Relaxed structures from a DFT study of CH3CH adsorbed on Si-terminated IrSi(011) (axes b < a < c)

They can include metastable forms and reference structures, such as a clean host or a free molecule. Learned potentials proposed many of the starting structures, and made any amorphous part.

A slab (C2H4Ir48Si48), relaxed in rev-vdW-DF2 with the first 48 atoms held:
102
Lattice="13.176 0 0 -5.5698 11.9409 0 0 0 25" pbc="T T F"
Si 6.923 2.416 6
Si -0.296 2.818 6
Si 2.237 5.401 6
Si 8.194 5.803 6
Si -2.449 8.386 6
Si 3.507 8.788 6
Si 6.04 11.371 6
Si -1.179 11.774 6
Ir 0.398 0.6 6.788
Ir 4.62 2.107 6.788
Ir 8.888 3.585 6.788
Ir -0.066 5.092 6.788
Ir 4.201 6.571 6.788
Ir 8.423 8.078 6.788
Ir -0.485 9.556 6.788
Ir 3.737 11.063 6.788
Ir 6.696 0.194 7.05
Ir 10.963 1.672 7.05
Ir 2.009 3.179 7.05
Ir 6.277 4.657 7.05
Ir -2.677 6.164 7.05
Ir 1.59 7.643 7.05
Ir 5.812 9.15 7.05
Ir -3.096 10.628 7.05
Si 2.703 0.961 7.837
Si 8.66 1.364 7.837
Si 11.193 3.947 7.837
Si 3.973 4.349 7.837
Si 6.506 6.932 7.837
Si -0.713 7.334 7.837
Si 1.82 9.917 7.837
Si 7.777 10.319 7.837
Si 12.434 0.724 8.916
Si 5.215 1.126 8.916
Si 7.747 3.709 8.916
Si 0.528 4.111 8.916
Si 3.061 6.694 8.916
Si 9.018 7.096 8.916
Si -1.625 9.68 8.916
Si 4.331 10.082 8.916
Ir 10.131 0.415 9.704
Ir 1.222 1.894 9.704
Ir 5.444 3.401 9.704
Ir 9.712 4.879 9.704
Ir 0.758 6.386 9.704
Ir 5.025 7.864 9.704
Ir -3.929 9.371 9.704
Ir 0.339 10.849 9.704
Ir 7.52 1.5 9.908
Ir -1.377 2.97 9.906
Ir 2.836 4.486 9.903
Ir 7.109 5.957 9.911
Ir -1.85 7.469 9.909
Ir 2.424 8.941 9.909
Ir -2.251 11.933 9.895
Ir 6.666 10.494 9.969
Si 3.513 2.269 10.739
Si 9.495 2.654 10.732
Si -1.174 5.251 10.729
Si 4.818 5.628 10.743
Si 7.323 8.233 10.731
Si 0.131 8.617 10.733
Si 2.618 11.222 10.733
Si -4.524 11.628 10.73
Si 0.118 2.088 11.876
Si 6.123 2.479 11.885
Si 8.583 5.104 11.882
Si 1.445 5.451 11.878
Si 3.885 8.081 11.884
Si -3.243 8.431 11.878
Si -0.795 11.063 11.873
Si 5.187 11.405 11.86
Ir -3.121 10.795 12.512
Ir 6.831 0.261 12.571
Ir 10.95 1.813 12.552
Ir 2.156 3.233 12.556
Ir 6.277 4.811 12.591
Ir -2.527 6.222 12.574
Ir 1.586 7.791 12.582
Ir 5.944 9.188 12.554
Ir 4.188 1.301 12.787
Ir 8.36 2.861 12.795
Ir -0.495 4.284 12.776
Ir 3.672 5.836 12.795
Ir 7.996 7.29 12.792
Ir -1.015 8.822 12.786
Ir 3.287 10.272 12.797
Ir 7.382 11.775 12.778
Si 9.072 0.621 13.415
Si 4.389 3.591 13.413
Si 10.347 4.011 13.396
Si -0.283 6.571 13.41
Si 5.648 7.001 13.414
Si 8.216 9.571 13.398
Si 0.952 9.989 13.413
Si 1.914 1.006 13.562
C 0.452 0.743 14.665
H -0.098 1.684 14.809
H -4.568 10.891 15.774
C -5.231 11.769 15.857
H 6.914 11.405 15.999
H 0.621 0.379 16.772

A slab (C2H4Ir48Si48), relaxed in rev-vdW-DF2 with the first 48 atoms held:
102
Lattice="13.176 0 0 -5.5698 11.9409 0 0 0 25" pbc="T T F"
Si 6.923 2.416 6
Si -0.296 2.818 6
Si 2.237 5.401 6
Si 8.194 5.803 6
Si -2.449 8.386 6
Si 3.507 8.788 6
Si 6.04 11.371 6
Si -1.179 11.774 6
Ir 0.398 0.6 6.788
Ir 4.62 2.107 6.788
Ir 8.888 3.585 6.788
Ir -0.066 5.092 6.788
Ir 4.201 6.571 6.788
Ir 8.423 8.078 6.788
Ir -0.485 9.556 6.788
Ir 3.737 11.063 6.788
Ir 6.696 0.194 7.05
Ir 10.963 1.672 7.05
Ir 2.009 3.179 7.05
Ir 6.277 4.657 7.05
Ir -2.677 6.164 7.05
Ir 1.59 7.643 7.05
Ir 5.812 9.15 7.05
Ir -3.096 10.628 7.05
Si 2.703 0.961 7.837
Si 8.66 1.364 7.837
Si 11.193 3.947 7.837
Si 3.973 4.349 7.837
Si 6.506 6.932 7.837
Si -0.713 7.334 7.837
Si 1.82 9.917 7.837
Si 7.777 10.319 7.837
Si 12.434 0.724 8.916
Si 5.215 1.126 8.916
Si 7.747 3.709 8.916
Si 0.528 4.111 8.916
Si 3.061 6.694 8.916
Si 9.018 7.096 8.916
Si -1.625 9.68 8.916
Si 4.331 10.082 8.916
Ir 10.131 0.415 9.704
Ir 1.222 1.894 9.704
Ir 5.444 3.401 9.704
Ir 9.712 4.879 9.704
Ir 0.758 6.386 9.704
Ir 5.025 7.864 9.704
Ir -3.929 9.371 9.704
Ir 0.339 10.849 9.704
Ir 7.519 1.499 9.907
Ir -1.375 2.971 9.905
Ir 2.836 4.486 9.903
Ir 7.109 5.958 9.911
Ir -1.85 7.47 9.909
Ir 2.425 8.941 9.908
Ir -2.251 11.932 9.895
Ir 6.666 10.494 9.971
Si 3.51 2.27 10.733
Si 9.493 2.655 10.723
Si -1.173 5.251 10.727
Si 4.817 5.629 10.742
Si 7.321 8.235 10.735
Si 0.132 8.616 10.731
Si 2.621 11.22 10.733
Si -4.528 11.629 10.735
Si 0.117 2.076 11.888
Si 6.122 2.478 11.882
Si 8.577 5.104 11.879
Si 1.445 5.448 11.876
Si 3.887 8.081 11.885
Si -3.249 8.426 11.877
Si -0.794 11.057 11.87
Si 5.196 11.4 11.865
Ir 10.945 1.814 12.53
Ir -3.12 10.784 12.505
Ir 6.83 0.256 12.567
Ir 2.155 3.23 12.555
Ir 6.273 4.808 12.59
Ir -2.527 6.218 12.57
Ir 1.585 7.787 12.579
Ir 5.947 9.188 12.566
Ir 4.189 1.296 12.773
Ir 8.356 2.858 12.787
Ir -0.496 4.278 12.773
Ir 3.671 5.835 12.795
Ir 7.995 7.285 12.792
Ir -1.016 8.818 12.781
Ir 3.289 10.27 12.797
Ir 7.395 11.771 12.794
Si 9.071 0.621 13.408
Si 4.387 3.586 13.413
Si 10.34 4.009 13.386
Si -0.285 6.568 13.407
Si 5.647 6.996 13.415
Si 8.218 9.564 13.416
Si 0.953 9.985 13.41
Si 1.923 1.012 13.557
C 0.574 0.602 14.745
H -0.328 2.57 15.008
H -4.777 11.643 15.334
C -0.235 1.604 15.527
H 11.925 1.234 15.738
H 0.263 1.787 16.496

A slab (C2H4Ir48Si48), relaxed in rev-vdW-DF2 with the first 48 atoms held:
102
Lattice="13.176 0 0 -5.5698 11.9409 0 0 0 25" pbc="T T F"
Si 6.923 2.416 6
Si -0.296 2.818 6
Si 2.237 5.401 6
Si 8.194 5.803 6
Si -2.449 8.386 6
Si 3.507 8.788 6
Si 6.04 11.371 6
Si -1.179 11.774 6
Ir 0.398 0.6 6.788
Ir 4.62 2.107 6.788
Ir 8.888 3.585 6.788
Ir -0.066 5.092 6.788
Ir 4.201 6.571 6.788
Ir 8.423 8.078 6.788
Ir -0.485 9.556 6.788
Ir 3.737 11.063 6.788
Ir 6.696 0.194 7.05
Ir 10.963 1.672 7.05
Ir 2.009 3.179 7.05
Ir 6.277 4.657 7.05
Ir -2.677 6.164 7.05
Ir 1.59 7.643 7.05
Ir 5.812 9.15 7.05
Ir -3.096 10.628 7.05
Si 2.703 0.961 7.837
Si 8.66 1.364 7.837
Si 11.193 3.947 7.837
Si 3.973 4.349 7.837
Si 6.506 6.932 7.837
Si -0.713 7.334 7.837
Si 1.82 9.917 7.837
Si 7.777 10.319 7.837
Si 12.434 0.724 8.916
Si 5.215 1.126 8.916
Si 7.747 3.709 8.916
Si 0.528 4.111 8.916
Si 3.061 6.694 8.916
Si 9.018 7.096 8.916
Si -1.625 9.68 8.916
Si 4.331 10.082 8.916
Ir 10.131 0.415 9.704
Ir 1.222 1.894 9.704
Ir 5.444 3.401 9.704
Ir 9.712 4.879 9.704
Ir 0.758 6.386 9.704
Ir 5.025 7.864 9.704
Ir -3.929 9.371 9.704
Ir 0.339 10.849 9.704
Ir 7.524 1.502 9.909
Ir -1.372 2.976 9.906
Ir 7.116 5.962 9.911
Ir -1.848 7.475 9.913
Ir 2.428 8.945 9.909
Ir 6.644 10.459 9.913
Ir -2.26 11.926 9.911
Ir 2.841 4.491 9.953
Si 3.489 2.277 10.741
Si 9.506 2.654 10.732
Si -1.171 5.256 10.741
Si 4.836 5.638 10.735
Si 0.136 8.619 10.743
Si 2.633 11.223 10.74
Si -4.538 11.6 10.75
Si 7.319 8.243 10.75
Si 0.154 2.108 11.879
Si 6.139 2.493 11.874
Si 8.603 5.131 11.882
Si 1.46 5.48 11.871
Si 3.921 8.113 11.884
Si -3.229 8.478 11.891
Si -0.782 11.084 11.88
Si 5.263 11.445 11.879
Ir 6.848 0.283 12.566
Ir 10.992 1.852 12.56
Ir 6.301 4.824 12.588
Ir -2.52 6.255 12.589
Ir 1.616 7.816 12.587
Ir 5.972 9.238 12.601
Ir -3.079 10.799 12.619
Ir 2.113 3.284 12.672
Ir 4.171 1.327 12.756
Ir 8.382 2.878 12.796
Ir -0.484 4.33 12.797
Ir 3.702 5.856 12.783
Ir 8.008 7.315 12.808
Ir -0.986 8.845 12.81
Ir 3.322 10.304 12.807
Ir 7.494 11.832 12.773
Si 9.108 0.647 13.403
Si 4.423 3.6 13.389
Si 10.356 4.038 13.403
Si -0.267 6.609 13.413
Si 5.668 7.019 13.412
Si 8.222 9.6 13.43
Si 0.988 10.013 13.407
Si 1.879 1.002 13.637
C 1.584 2.493 14.698
H 0.504 2.633 14.864
H 3.468 2.725 15.768
C 2.398 2.974 15.872
H 2.317 4.066 15.998
H 2.038 2.504 16.804

A slab (C2H4Ir48Si48), relaxed in rev-vdW-DF2 with the first 48 atoms held:
102
Lattice="13.176 0 0 -5.5698 11.9409 0 0 0 25" pbc="T T F"
Si 6.923 2.416 6
Si -0.296 2.818 6
Si 2.237 5.401 6
Si 8.194 5.803 6
Si -2.449 8.386 6
Si 3.507 8.788 6
Si 6.04 11.371 6
Si -1.179 11.774 6
Ir 0.398 0.6 6.788
Ir 4.62 2.107 6.788
Ir 8.888 3.585 6.788
Ir -0.066 5.092 6.788
Ir 4.201 6.571 6.788
Ir 8.423 8.078 6.788
Ir -0.485 9.556 6.788
Ir 3.737 11.063 6.788
Ir 6.696 0.194 7.05
Ir 10.963 1.672 7.05
Ir 2.009 3.179 7.05
Ir 6.277 4.657 7.05
Ir -2.677 6.164 7.05
Ir 1.59 7.643 7.05
Ir 5.812 9.15 7.05
Ir -3.096 10.628 7.05
Si 2.703 0.961 7.837
Si 8.66 1.364 7.837
Si 11.193 3.947 7.837
Si 3.973 4.349 7.837
Si 6.506 6.932 7.837
Si -0.713 7.334 7.837
Si 1.82 9.917 7.837
Si 7.777 10.319 7.837
Si 12.434 0.724 8.916
Si 5.215 1.126 8.916
Si 7.747 3.709 8.916
Si 0.528 4.111 8.916
Si 3.061 6.694 8.916
Si 9.018 7.096 8.916
Si -1.625 9.68 8.916
Si 4.331 10.082 8.916
Ir 10.131 0.415 9.704
Ir 1.222 1.894 9.704
Ir 5.444 3.401 9.704
Ir 9.712 4.879 9.704
Ir 0.758 6.386 9.704
Ir 5.025 7.864 9.704
Ir -3.929 9.371 9.704
Ir 0.339 10.849 9.704
Ir 7.525 1.508 9.919
Ir -1.378 2.975 9.909
Ir 2.845 4.499 9.921
Ir 7.117 5.974 9.927
Ir 2.432 8.944 9.914
Ir 6.644 10.46 9.918
Ir -2.258 11.938 9.912
Ir -1.848 7.468 9.978
Si 9.507 2.655 10.733
Si -1.163 5.253 10.725
Si 0.154 8.627 10.746
Si 2.63 11.232 10.747
Si -4.551 11.618 10.748
Si 3.509 2.283 10.751
Si 4.83 5.635 10.76
Si 7.335 8.236 10.756
Si 8.6 5.174 11.846
Si 0.122 2.196 11.882
Si 6.14 2.528 11.879
Si 1.456 5.527 11.887
Si 3.936 8.124 11.889
Si -3.231 8.511 11.886
Si -0.757 11.13 11.881
Si 5.271 11.45 11.877
Ir 6.864 0.309 12.603
Ir 10.995 1.854 12.578
Ir 2.161 3.32 12.609
Ir 6.323 4.862 12.619
Ir 1.63 7.851 12.623
Ir 6.029 9.225 12.561
Ir -3.063 10.856 12.594
Ir 4.207 1.382 12.816
Ir 8.381 2.893 12.794
Ir -0.519 4.399 12.817
Ir 3.704 5.886 12.822
Ir -2.634 6.307 12.836
Ir -0.993 8.873 12.785
Ir 3.338 10.311 12.801
Ir 7.499 11.876 12.808
Ir 8.05 7.396 13.114
Si 9.119 0.653 13.411
Si 1.869 1.106 13.42
Si 4.427 3.655 13.434
Si 10.358 4.006 13.383
Si -0.257 6.658 13.436
Si 5.683 7.032 13.448
Si 0.985 10.04 13.413
Si 8.238 9.698 13.455
C 9.318 6.514 14.526
H 8.845 5.581 14.883
H -2.881 8.279 15.352
C -3.343 7.337 15.681
H -2.585 6.766 16.246
H 9.012 7.569 16.382
